Relaxed surfaces of Ba3Dy2O6 (I4/mmm)

Miller indices refer to the conventional cell with roughly a = 4.4 Å, c = 21.7 Å. A slab's termination, or an adsorbate's site, needn't be the most stable one. Unless it was free, the lattice is the bulk crystal's, which may come from another functional.

A (101) slab (9 Ba, 6 Dy and 18 O atoms), relaxed in r2SCAN:
33
Lattice="4.3756 0 0 -2.1878 10.9423 0 0 0 27.9529" pbc="T T F"
O 0 2.153 7.914
Dy 2.188 2.607 8.158
O 2.188 4.484 9.098
Ba 2.188 7.09 9.111
O 0 8.559 9.239
Ba 2.188 10.906 9.599
O 2.188 1.42 9.926
Ba 0 3.908 10.598
O 0 6.254 11.437
Dy 0 8.352 11.468
O 2.188 8.766 11.453
O 0 1.207 12.025
Dy 2.188 1.607 12.217
O 2.188 3.664 12.709
Ba 2.188 6.165 13.252
O 0 8.426 13.719
Ba 2.188 10.067 13.976
O 2.188 0.767 14.234
Ba 0 3.027 14.701
O 0 5.529 15.243
Dy 0 7.585 15.736
O 2.188 7.986 15.927
O 0 0.427 16.499
Dy 2.188 0.84 16.485
O 2.188 2.938 16.516
Ba 2.188 5.284 17.355
O 0 7.772 18.027
Ba 2.188 9.229 18.354
O 2.188 0.633 18.714
Ba 0 2.103 18.841
O 0 4.709 18.855
Dy 0 6.586 19.795
O 2.188 7.04 20.039

A (001) slab (6 Ba, 4 Dy and 12 O atoms), relaxed in r2SCAN:
22
Lattice="4.3756 0 0 0 8.7512 0 0 0 24.3777" pbc="T T F"
Ba 2.171 2.201 7.836
O 4.361 0.505 7.908
O 4.361 3.895 7.908
Ba 2.172 6.579 8.427
O 4.359 6.577 9.845
Dy 4.36 0.133 9.949
Dy 4.36 4.27 9.949
O 2.172 4.461 10.356
O 2.172 8.689 10.354
O 4.359 2.202 10.824
Ba 2.173 2.203 12.218
Ba 2.173 6.577 12.159
O 4.361 6.579 13.554
O 2.174 0.089 14.021
O 2.174 4.317 14.021
Dy 4.361 4.51 14.428
Dy 4.361 8.647 14.428
O 4.361 2.203 14.532
Ba 2.173 2.202 15.95
O 4.362 4.883 16.469
Ba 2.175 6.578 16.541
O 4.362 8.273 16.469

A (102) slab (18 Ba, 12 Dy and 36 O atoms), relaxed in r2SCAN:
66
Lattice="4.3756 0 0 0 23.1598 0 0 0 28.8833" pbc="T T F"
O 0 22.321 7.995
Ba 0 16.269 8.287
Dy 2.188 22.729 8.325
O 2.188 17.606 8.486
Ba 0 19.896 9.28
O 2.188 1.228 9.599
O 2.188 21.247 9.853
O 2.188 9.735 10.031
Ba 2.188 3.762 10.102
O 2.188 14.976 10.165
Dy 0 10.132 10.363
O 0 5.136 10.521
O 0 17.404 10.623
Dy 2.188 16.976 10.711
Ba 0 0.367 10.985
Ba 2.188 7.345 11.343
O 0 11.779 11.646
Ba 0 14.268 11.814
O 0 8.682 11.911
O 0 20.61 11.866
Dy 2.188 20.969 12.149
O 0 2.472 12.282
Dy 0 4.528 12.674
O 2.188 4.917 12.743
O 2.188 16.703 12.891
Ba 2.188 11.092 13.02
O 2.188 22.899 12.998
Ba 0 18.204 13.449
O 2.188 8.151 13.931
O 2.188 13.495 13.865
Ba 2.188 2.082 14.025
O 2.188 19.794 13.982
Dy 0 8.543 14.209
Dy 2.188 15.45 14.674
O 0 4.198 14.901
Ba 0 21.911 14.858
O 0 10.498 15.018
O 0 15.841 14.952
Ba 2.188 5.788 15.434
O 0 1.093 15.885
Ba 0 12.901 15.863
O 0 7.29 15.992
O 0 19.076 16.14
Dy 2.188 19.465 16.209
O 2.188 21.521 16.601
Dy 0 3.024 16.734
O 2.188 3.383 17.017
O 2.188 15.311 16.972
Ba 2.188 9.725 17.07
O 2.188 12.213 17.237
Ba 0 16.647 17.54
Ba 2.188 0.466 17.898
Dy 0 7.016 18.172
O 2.188 6.588 18.26
O 2.188 18.857 18.363
Dy 2.188 13.861 18.521
O 0 9.017 18.718
Ba 0 20.231 18.782
O 0 14.257 18.852
O 0 2.745 19.03
O 0 22.764 19.284
Ba 2.188 4.097 19.603
O 0 6.387 20.397
Dy 0 1.264 20.558
Ba 2.188 7.723 20.596
O 2.188 1.672 20.888

A (100) slab (15 Ba, 10 Dy and 30 O atoms), relaxed in r2SCAN with the first 11 atoms held:
55
Lattice="4.3756 0 0 0 21.4427 0 0 0 24.5512" pbc="T T F"
Ba 0 0 12.276
O 2.188 1.773 12.276
Ba 0 3.91 12.276
O 0 6.433 12.276
Dy 0 8.545 12.276
O 2.188 8.949 12.276
O 2.188 12.494 12.276
Dy 0 12.898 12.276
O 0 15.01 12.276
Ba 0 17.532 12.276
O 2.188 19.67 12.276
Ba 0 0 7.832
O 2.188 1.904 7.852
O 2.188 8.743 7.908
O 2.188 12.699 7.908
O 2.188 19.539 7.852
Dy 0 8.316 8.029
Dy 0 13.127 8.029
Ba 0 3.832 8.133
Ba 0 17.61 8.133
O 0 6.272 8.517
O 0 15.17 8.517
O 0 1.632 10.006
Ba 2.188 10.721 9.961
O 0 19.81 10.006
Dy 2.188 2.057 10.064
O 2.188 4.149 10.147
O 0 8.959 10.053
O 0 12.484 10.053
O 2.188 17.294 10.147
Dy 2.188 19.386 10.064
Ba 2.188 6.714 10.151
Ba 2.188 14.729 10.151
O 2.188 4.149 14.405
Ba 2.188 6.714 14.4
Ba 2.188 14.729 14.4
O 2.188 17.294 14.405
O 0 1.632 14.545
Dy 2.188 2.057 14.487
O 0 8.959 14.498
O 0 12.484 14.498
Dy 2.188 19.386 14.487
O 0 19.81 14.545
Ba 2.188 10.721 14.59
O 0 6.272 16.034
O 0 15.17 16.034
Ba 0 3.832 16.418
Ba 0 17.61 16.418
Dy 0 8.316 16.522
Dy 0 13.127 16.522
O 2.188 8.743 16.644
O 2.188 12.699 16.644
Ba 0 0 16.72
O 2.188 1.904 16.699
O 2.188 19.539 16.699
